Relaxed structures from a DFT study of the ligand transfer F* + Al(CH3)3 → CH3* + AlF(CH3)2, which hands CH3 to a top Hf atom (originally bonded to 6 F) on HfF4(100)

They can include metastable forms and reference structures, such as a clean host or a free molecule. Learned potentials proposed many of the starting structures, and made any amorphous part.

A slab (AlC3F128H9Hf32), relaxed in r2SCAN+rVV10 with the first 54 atoms held:
173
Lattice="12.5099 0 0 -3.1301 12.1119 0 0 0 30" pbc="T T F"
F 6.862 3.337 6
F -0.847 4.198 6.009
F -0.958 9.393 6
F 3.844 10.254 6.009
F 12.185 1.041 6.611
F 3.534 3.062 6.595
F 4.365 7.097 6.611
F 8.224 9.118 6.595
F 9.27 5.714 6.898
F 1.45 11.769 6.898
F 7.005 0.626 7.086
F -0.815 6.682 7.086
F 9.272 3.13 7.294
F 1.452 9.186 7.294
Hf 7.364 2.529 7.61
Hf 10.753 4.718 7.566
Hf -0.456 8.585 7.61
Hf 2.933 10.774 7.566
F 1.586 2.205 8.095
F 6.276 8.261 8.095
F 4.196 5.037 8.199
F 8.885 11.093 8.199
F 5.468 2.561 8.308
F 10.158 8.617 8.308
F 11.482 2.902 8.389
F 3.661 8.958 8.389
Hf -0.117 1.059 8.47
Hf 3.429 3.119 8.461
Hf 4.573 7.115 8.47
Hf 8.118 9.175 8.461
F 7.421 4.031 8.985
F -0.319 5.206 9.028
F -0.399 10.087 8.985
F 4.371 11.262 9.028
F 1.973 4.347 9.243
F 6.662 10.404 9.243
F 10.512 0.708 9.254
F 3.602 1.217 9.28
F 8.157 1.512 9.276
F 6.129 6.044 9.302
F 2.691 6.764 9.254
F 8.292 7.274 9.28
F 0.337 7.568 9.277
F -1.691 12.1 9.302
F 9.638 5.04 9.384
F 1.818 11.096 9.384
F 0.243 1.979 10.409
F 4.248 3.604 10.396
Hf 7.881 5.522 10.368
Hf 1.084 5.927 10.354
F 4.932 8.034 10.409
F 8.938 9.661 10.396
Hf 0.06 11.578 10.368
Hf 5.774 11.983 10.354
F 7.152 0.307 11.403
F 6.284 4.601 11.41
F 2.778 5.4 11.419
F -0.665 6.37 11.409
F -1.533 10.656 11.413
F 7.469 11.455 11.413
F 4.662 0.39 11.504
F 2.288 0.924 11.519
F 9.439 1.508 11.524
F 8.659 3.917 11.469
F 0.609 4.205 11.456
F 9.353 6.452 11.5
F 6.977 6.979 11.52
F 1.617 7.568 11.518
F 0.844 9.968 11.46
F 5.302 10.259 11.455
F 0.001 0.391 12.341
Hf 0.915 2.272 12.333
Hf 4.387 4.427 12.312
F 4.691 6.446 12.349
Hf 5.606 8.327 12.336
Hf 9.074 10.485 12.309
F 2.782 3.085 12.366
F 7.475 9.139 12.369
F 5.166 2.571 12.733
F 11.426 2.576 12.71
F 3.605 8.63 12.71
F 9.86 8.629 12.733
Hf 5.967 0.712 13.107
F 7.554 2.071 13.083
Hf 9.433 2.87 13.133
F 10.331 4.757 13.069
Hf 10.647 6.769 13.11
F -0.264 8.12 13.112
Hf 1.613 8.926 13.124
F 2.52 10.81 13.075
F 0.902 3.608 13.945
F 5.707 4.762 13.92
F -0.21 5.771 13.917
F 5.59 9.666 13.94
F -2.126 10.819 13.919
F 4.49 11.837 13.918
F 4.025 0.53 13.994
F 9.738 0.996 14.042
F 1.603 1.214 14.031
F 8.093 4.174 14.04
F 3.183 4.9 13.984
F 8.698 6.575 13.984
F 1.928 7.032 14.014
F 6.293 7.275 14.038
F 0.267 10.254 13.994
F 7.865 10.974 13.97
F 6.098 1.439 15.029
F 10.209 3.218 15.044
F -1.752 7.472 15.038
F 2.349 9.256 15.044
Hf 1.425 5.279 15.063
Hf 7.154 5.691 15.097
Hf 6.121 11.321 15.079
Hf -0.663 11.738 15.077
F 2.322 3.667 16.064
F 0.489 6.848 16.124
F 7.023 9.74 16.059
F 4.515 10.484 16.149
F 8.314 0.763 16.159
F 6.751 3.927 16.196
F -0.151 4.443 16.171
F 8.913 5.228 16.205
F 5.375 6.006 16.164
F -1.064 9.958 16.156
F 1.078 11.273 16.201
F -2.421 12.043 16.178
F 2.817 1.182 16.387
F 2.756 6.068 16.448
F 7.497 7.226 16.429
F 10.598 0.027 16.452
Hf 6.884 2.012 16.97
F 4.865 2.439 17.015
Hf 10.467 4.12 16.981
Hf -0.945 8.069 16.978
Hf 2.639 10.17 16.983
F 11.532 2.287 17.114
F 3.696 8.331 17.105
F 9.553 8.498 17.051
F 8.802 2.895 17.241
F 6.186 0.08 17.344
F 0.974 8.956 17.262
F 10.895 6.133 17.359
Hf 12.025 0.463 17.84
Hf 2.928 2.695 17.821
Hf 4.188 6.512 17.842
Hf 7.612 8.745 17.886
F 4.085 4.5 18.101
F 8.782 10.579 18.161
F 1.279 1.302 18.335
F 5.93 7.345 18.372
F 6.277 9.936 18.539
F 1.631 3.852 18.585
F 6.814 2.242 18.824
F 10.561 4.017 18.843
F -0.991 8.3 18.833
F 2.755 10.078 18.844
F 3.754 1.785 19.325
F 11.077 0.771 19.417
F 3.16 6.81 19.371
F 8.343 7.982 19.433
H 5.348 4.073 20.58
H 3.661 4.575 20.851
H 1.373 2.286 21.217
C 4.468 3.933 21.221
H 6.313 0.964 21.28
Al 3.956 2.026 21.334
H 1.947 11.82 21.255
H 1.814 0.583 21.404
C 5.336 0.682 21.683
C 2.071 1.603 21.716
H 4.743 4.333 22.202
H 5.475 0.514 22.756
H 1.833 1.658 22.783

A slab (AlC3F128H9Hf32), relaxed in r2SCAN+rVV10 with the first 54 atoms held:
173
Lattice="12.5099 0 0 -3.1301 12.1119 0 0 0 30" pbc="T T F"
F 6.862 3.337 6
F -0.847 4.198 6.009
F -0.958 9.393 6
F 3.844 10.254 6.009
F 12.185 1.041 6.611
F 3.534 3.062 6.595
F 4.365 7.097 6.611
F 8.224 9.118 6.595
F 9.27 5.714 6.898
F 1.45 11.769 6.898
F 7.005 0.626 7.086
F -0.815 6.682 7.086
F 9.272 3.13 7.294
F 1.452 9.186 7.294
Hf 7.364 2.529 7.61
Hf 10.753 4.718 7.566
Hf -0.456 8.585 7.61
Hf 2.933 10.774 7.566
F 1.586 2.205 8.095
F 6.276 8.261 8.095
F 4.196 5.037 8.199
F 8.885 11.093 8.199
F 5.468 2.561 8.308
F 10.158 8.617 8.308
F 11.482 2.902 8.389
F 3.661 8.958 8.389
Hf -0.117 1.059 8.47
Hf 3.429 3.119 8.461
Hf 4.573 7.115 8.47
Hf 8.118 9.175 8.461
F 7.421 4.031 8.985
F -0.319 5.206 9.028
F -0.399 10.087 8.985
F 4.371 11.262 9.028
F 1.973 4.347 9.243
F 6.662 10.404 9.243
F 10.512 0.708 9.254
F 3.602 1.217 9.28
F 8.157 1.512 9.276
F 6.129 6.044 9.302
F 2.691 6.764 9.254
F 8.292 7.274 9.28
F 0.337 7.568 9.277
F -1.691 12.1 9.302
F 9.638 5.04 9.384
F 1.818 11.096 9.384
F 0.243 1.979 10.409
F 4.248 3.604 10.396
Hf 7.881 5.522 10.368
Hf 1.084 5.927 10.354
F 4.932 8.034 10.409
F 8.938 9.661 10.396
Hf 0.06 11.578 10.368
Hf 5.774 11.983 10.354
F 7.156 0.324 11.407
F 0.609 4.202 11.443
F 6.294 4.599 11.417
F 2.779 5.4 11.411
F -0.664 6.361 11.414
F -1.543 10.651 11.409
F 7.461 11.456 11.434
F 4.664 0.405 11.492
F 2.282 0.91 11.522
F 9.429 1.514 11.513
F 8.672 3.906 11.451
F 9.351 6.435 11.518
F 6.978 6.982 11.518
F 1.628 7.573 11.51
F 0.834 9.975 11.46
F 5.298 10.262 11.469
Hf 0.916 2.271 12.334
F 2.788 3.073 12.345
Hf 4.386 4.427 12.307
F 4.69 6.448 12.336
Hf 5.605 8.324 12.337
Hf 9.077 10.48 12.314
F -0.006 0.386 12.362
F 7.47 9.141 12.364
F 5.177 2.576 12.741
F 11.419 2.569 12.704
F 3.616 8.639 12.725
F 9.851 8.624 12.739
Hf 5.953 0.711 13.106
F 7.559 2.062 13.141
Hf 9.43 2.876 13.115
F 10.357 4.75 13.082
Hf 10.66 6.77 13.124
F -0.271 8.132 13.072
Hf 1.61 8.923 13.121
F 2.507 10.814 13.051
F 0.89 3.623 13.907
F 5.682 4.774 13.933
F 3.173 4.892 13.945
F -2.116 10.809 13.917
F 4.486 11.811 13.893
F 4.004 0.513 13.967
F 9.759 0.958 13.988
F 1.617 1.222 14.029
F 8.092 4.23 13.961
F -0.207 5.81 13.951
F 8.745 6.594 14.019
F 1.919 7.048 14.015
F 6.294 7.259 14.032
F 5.622 9.646 13.982
F 0.257 10.228 14.022
F 7.877 10.911 14.03
F 6.054 1.373 15.045
F 10.141 3.178 15.048
F 2.345 9.289 15.024
Hf 6.105 11.351 15.048
Hf 1.457 5.261 15.079
Hf 7.159 5.685 15.092
F -1.702 7.535 15.063
Hf -0.66 11.736 15.084
F 2.276 3.616 16.019
F 8.302 0.808 16.1
F 6.791 3.847 16.104
F -0.188 4.437 16.108
F -2.454 12.09 16.102
F 8.892 5.197 16.224
F 0.558 6.824 16.197
F -1.096 9.967 16.217
F 4.526 10.519 16.164
F 1.09 11.273 16.192
F 5.484 5.935 16.291
F 2.861 6.004 16.343
F 7.578 7.26 16.34
F 6.939 9.803 16.26
F 10.568 0.059 16.423
F 2.819 1.146 16.425
Hf 6.863 2.003 16.982
Hf 10.472 4.107 16.968
Hf -0.876 8.047 16.992
F 3.561 8.323 17.016
Hf 2.649 10.157 16.976
F 11.562 2.292 17.082
F 4.867 2.439 17.06
F 9.602 8.402 17.206
F 8.814 2.886 17.305
F 10.904 6.116 17.33
F 0.958 8.997 17.295
F 6.206 0.077 17.376
Hf 12.036 0.474 17.787
Hf 7.684 8.762 17.845
Hf 2.881 2.683 17.86
Hf 4.206 6.536 17.903
F 5.782 7.965 17.923
F 8.879 10.575 17.989
F 3.876 4.492 18.084
F 1.288 1.154 18.391
F 1.402 3.718 18.484
F 6.826 2.27 18.841
F 10.665 4.007 18.827
F 2.836 10.075 18.842
F -0.936 8.191 18.867
H 6.437 5.648 18.986
F 2.813 6.891 19.116
F 8.173 7.244 19.148
F 6.971 9.695 19.332
F 11.04 0.665 19.363
F 3.624 1.991 19.448
C 5.626 5.973 19.641
H 8.372 3.974 20.042
H 5.642 6.986 20.048
H 5.242 5.199 20.298
Al 7.575 6.354 20.677
C 8.468 4.656 20.888
H 9.535 4.765 21.095
H 8.028 4.141 21.75
H 6.775 8.584 21.705
C 7.372 7.728 22.028
H 8.349 8.118 22.331
H 6.906 7.325 22.932

A slab (AlC3F128H9Hf32), relaxed in r2SCAN+rVV10 with the first 54 atoms held:
173
Lattice="12.5099 0 0 -3.1301 12.1119 0 0 0 30" pbc="T T F"
F 6.862 3.337 6
F -0.847 4.198 6.009
F -0.958 9.393 6
F 3.844 10.254 6.009
F 12.185 1.041 6.611
F 3.534 3.062 6.595
F 4.365 7.097 6.611
F 8.224 9.118 6.595
F 9.27 5.714 6.898
F 1.45 11.769 6.898
F 7.005 0.626 7.086
F -0.815 6.682 7.086
F 9.272 3.13 7.294
F 1.452 9.186 7.294
Hf 7.364 2.529 7.61
Hf 10.753 4.718 7.566
Hf -0.456 8.585 7.61
Hf 2.933 10.774 7.566
F 1.586 2.205 8.095
F 6.276 8.261 8.095
F 4.196 5.037 8.199
F 8.885 11.093 8.199
F 5.468 2.561 8.308
F 10.158 8.617 8.308
F 11.482 2.902 8.389
F 3.661 8.958 8.389
Hf -0.117 1.059 8.47
Hf 3.429 3.119 8.461
Hf 4.573 7.115 8.47
Hf 8.118 9.175 8.461
F 7.421 4.031 8.985
F -0.319 5.206 9.028
F -0.399 10.087 8.985
F 4.371 11.262 9.028
F 1.973 4.347 9.243
F 6.662 10.404 9.243
F 10.512 0.708 9.254
F 3.602 1.217 9.28
F 8.157 1.512 9.276
F 6.129 6.044 9.302
F 2.691 6.764 9.254
F 8.292 7.274 9.28
F 0.337 7.568 9.277
F -1.691 12.1 9.302
F 9.638 5.04 9.384
F 1.818 11.096 9.384
F 0.243 1.979 10.409
F 4.248 3.604 10.396
Hf 7.881 5.522 10.368
Hf 1.084 5.927 10.354
F 4.932 8.034 10.409
F 8.938 9.661 10.396
Hf 0.06 11.578 10.368
Hf 5.774 11.983 10.354
F 7.155 0.314 11.409
F 6.286 4.601 11.413
F 2.78 5.399 11.413
F -0.667 6.363 11.405
F -1.536 10.657 11.411
F 7.467 11.456 11.418
F 4.664 0.396 11.499
F 2.288 0.923 11.52
F 9.437 1.512 11.518
F 8.664 3.911 11.459
F 0.613 4.203 11.455
F 9.352 6.446 11.505
F 6.978 6.98 11.519
F 1.62 7.564 11.524
F 0.839 9.974 11.47
F 5.299 10.26 11.456
F 0.002 0.39 12.347
Hf 0.916 2.271 12.336
Hf 4.384 4.429 12.31
F 4.691 6.448 12.343
Hf 5.605 8.328 12.333
Hf 9.077 10.483 12.312
F 2.785 3.083 12.37
F 7.473 9.141 12.366
F 5.17 2.573 12.734
F 11.426 2.574 12.71
F 3.606 8.633 12.71
F 9.857 8.627 12.732
Hf 5.957 0.712 13.109
F 7.556 2.064 13.112
Hf 9.432 2.87 13.124
F 10.34 4.754 13.073
Hf 10.656 6.768 13.108
F -0.266 8.126 13.084
Hf 1.613 8.925 13.134
F 2.509 10.813 13.071
F 0.901 3.611 13.94
F 5.694 4.763 13.92
F -0.202 5.781 13.922
F 5.591 9.664 13.943
F -2.113 10.818 13.92
F 4.48 11.827 13.916
F 4.007 0.518 13.983
F 9.747 0.977 14.013
F 1.602 1.219 14.038
F 8.087 4.199 13.992
F 3.174 4.919 13.971
F 8.716 6.586 13.994
F 1.917 7.05 14.042
F 6.294 7.27 14.031
F 0.272 10.227 14.043
F 7.872 10.96 13.98
F 6.067 1.416 15.037
F 10.168 3.2 15.043
F -1.724 7.499 15.03
F 2.391 9.271 15.045
Hf 1.431 5.265 15.081
Hf 7.158 5.682 15.077
Hf 6.115 11.334 15.061
Hf -0.667 11.746 15.097
F 8.308 0.791 16.122
F 2.334 3.683 16.059
F 7.024 9.723 16.052
F 6.755 3.902 16.156
F -0.174 4.426 16.151
F 8.898 5.216 16.2
F 5.401 5.987 16.179
F 0.493 6.818 16.16
F -1.073 9.982 16.199
F 4.542 10.496 16.17
F 1.091 11.282 16.206
F -2.447 12.061 16.165
F 10.575 0.014 16.448
F 2.806 1.169 16.429
F 7.509 7.237 16.388
F 2.777 6.083 16.457
Hf 6.874 2.012 16.976
Hf 10.459 4.113 16.983
Hf -0.936 8.067 16.973
F 9.554 8.49 17.033
Hf 2.648 10.176 16.981
F 11.514 2.275 17.103
F 4.862 2.439 17.051
F 3.71 8.342 17.121
F 0.981 8.951 17.24
F 8.793 2.899 17.262
F 10.876 6.134 17.34
F 6.205 0.075 17.354
Hf 12.006 0.456 17.842
Hf 4.208 6.518 17.84
Hf 7.609 8.755 17.819
Hf 2.922 2.688 17.886
F 8.769 10.558 18.107
F 4.095 4.521 18.158
F 5.974 7.358 18.335
F 1.238 1.292 18.371
F 1.59 3.883 18.54
F 6.302 9.921 18.551
F 6.827 2.23 18.832
F 10.573 4.022 18.844
F -0.995 8.282 18.83
F 2.737 10.075 18.844
F 10.973 0.763 19.366
F 3.651 1.925 19.435
F 3.282 6.82 19.432
F 8.424 7.903 19.361
H -2.397 10.137 20.625
H 8.449 10.738 20.838
H 6.019 8.625 21.188
C 9.208 10.058 21.24
H -1.672 6.955 21.324
H 9.52 5.791 21.432
H 6.332 6.899 21.41
Al 8.575 8.19 21.369
C 6.657 7.902 21.709
C 9.859 6.772 21.779
H 9.475 10.458 22.224
H 6.406 7.993 22.771
H 10.031 6.672 22.855

A slab (CF127H3Hf32), relaxed in r2SCAN+rVV10 with the first 54 atoms held:
163
Lattice="12.5099 0 0 -3.1301 12.1119 0 0 0 30" pbc="T T F"
F 6.862 3.337 6
F -0.847 4.198 6.009
F -0.958 9.393 6
F 3.844 10.254 6.009
F 12.185 1.041 6.611
F 3.534 3.062 6.595
F 4.365 7.097 6.611
F 8.224 9.118 6.595
F 9.27 5.714 6.898
F 1.45 11.769 6.898
F 7.005 0.626 7.086
F -0.815 6.682 7.086
F 9.272 3.13 7.294
F 1.452 9.186 7.294
Hf 7.364 2.529 7.61
Hf 10.753 4.718 7.566
Hf -0.456 8.585 7.61
Hf 2.933 10.774 7.566
F 1.586 2.205 8.095
F 6.276 8.261 8.095
F 4.196 5.037 8.199
F 8.885 11.093 8.199
F 5.468 2.561 8.308
F 10.158 8.617 8.308
F 11.482 2.902 8.389
F 3.661 8.958 8.389
Hf -0.117 1.059 8.47
Hf 3.429 3.119 8.461
Hf 4.573 7.115 8.47
Hf 8.118 9.175 8.461
F 7.421 4.031 8.985
F -0.319 5.206 9.028
F -0.399 10.087 8.985
F 4.371 11.262 9.028
F 1.973 4.347 9.243
F 6.662 10.404 9.243
F 10.512 0.708 9.254
F 3.602 1.217 9.28
F 8.157 1.512 9.276
F 6.129 6.044 9.302
F 2.691 6.764 9.254
F 8.292 7.274 9.28
F 0.337 7.568 9.277
F -1.691 12.1 9.302
F 9.638 5.04 9.384
F 1.818 11.096 9.384
F 0.243 1.979 10.409
F 4.248 3.604 10.396
Hf 7.881 5.522 10.368
Hf 1.084 5.927 10.354
F 4.932 8.034 10.409
F 8.938 9.661 10.396
Hf 0.06 11.578 10.368
Hf 5.774 11.983 10.354
F 7.156 0.324 11.411
F 8.664 3.902 11.448
F 6.286 4.599 11.41
F 2.777 5.397 11.415
F -0.666 6.359 11.404
F -1.534 10.657 11.41
F 7.468 11.456 11.415
F 4.668 0.392 11.497
F 2.291 0.925 11.52
F 9.431 1.507 11.527
F 0.611 4.202 11.454
F 9.348 6.446 11.507
F 6.977 6.978 11.521
F 1.623 7.566 11.521
F 0.842 9.978 11.476
F 5.297 10.262 11.456
F 0.005 0.389 12.34
Hf 0.916 2.273 12.334
Hf 4.385 4.428 12.312
F 4.687 6.449 12.341
Hf 5.604 8.326 12.334
Hf 9.076 10.484 12.308
F 2.786 3.083 12.375
F 7.471 9.141 12.365
F 5.171 2.569 12.741
F 11.426 2.568 12.716
F 3.604 8.634 12.712
F 9.858 8.631 12.722
Hf 5.96 0.708 13.111
F 7.554 2.07 13.146
Hf 9.432 2.874 13.123
F 10.353 4.753 13.053
Hf 10.654 6.772 13.107
F -0.266 8.126 13.066
Hf 1.612 8.923 13.136
F 2.506 10.812 13.089
F 0.896 3.621 13.936
F 5.692 4.765 13.914
F -0.218 5.789 13.942
F 5.593 9.654 13.945
F -2.111 10.818 13.918
F 4.497 11.82 13.898
F 3.988 0.511 13.96
F 9.752 0.988 14.032
F 1.59 1.226 14.038
F 8.1 4.237 13.952
F 3.171 4.92 13.974
F 8.74 6.604 14.014
F 1.908 7.049 14.038
F 6.292 7.262 14.034
F 7.873 10.966 13.973
F 0.268 10.21 14.062
F 10.161 3.22 15.045
F -1.711 7.542 15.024
F 6.049 1.352 15.053
Hf 1.426 5.268 15.08
Hf 7.161 5.682 15.083
F 2.389 9.261 15.056
Hf 6.119 11.324 15.065
Hf -0.669 11.75 15.088
F 8.303 0.773 16.129
F 2.321 3.688 16.064
F 6.795 3.823 16.073
F 7.022 9.748 16.056
F -0.175 4.425 16.159
F 8.874 5.203 16.222
F 5.465 5.887 16.225
F 0.492 6.821 16.17
F -1.079 10.011 16.225
F 4.52 10.485 16.162
F 1.099 11.301 16.193
F -2.452 12.078 16.152
F 2.813 1.178 16.411
F 2.778 6.095 16.441
F 7.513 7.249 16.39
F 10.57 0.029 16.46
Hf 6.881 1.998 16.978
Hf 10.453 4.119 16.986
Hf -0.941 8.077 16.967
Hf 2.633 10.19 16.981
F 11.506 2.288 17.13
F 4.872 2.436 17.057
F 9.562 8.498 17.063
F 3.653 8.352 17.191
F 0.966 8.968 17.231
F 8.809 2.88 17.278
F 10.862 6.139 17.313
F 6.209 0.073 17.388
Hf 12.016 0.46 17.828
Hf 2.925 2.692 17.875
Hf 4.183 6.529 17.851
Hf 7.613 8.746 17.865
F 4.063 4.516 18.134
F 8.79 10.577 18.146
F 5.939 7.376 18.325
F 1.26 1.278 18.352
F 6.294 9.948 18.547
F 1.576 3.862 18.556
F 6.836 2.253 18.834
F -0.953 8.227 18.835
F 10.568 4.055 18.852
F 2.669 10.103 18.856
F 11.12 0.75 19.446
F 3.648 1.938 19.437
F 8.337 7.985 19.424
H 2.221 6.366 19.744
C 3.251 6.747 19.785
H 3.206 7.799 20.092
H 3.754 6.185 20.579
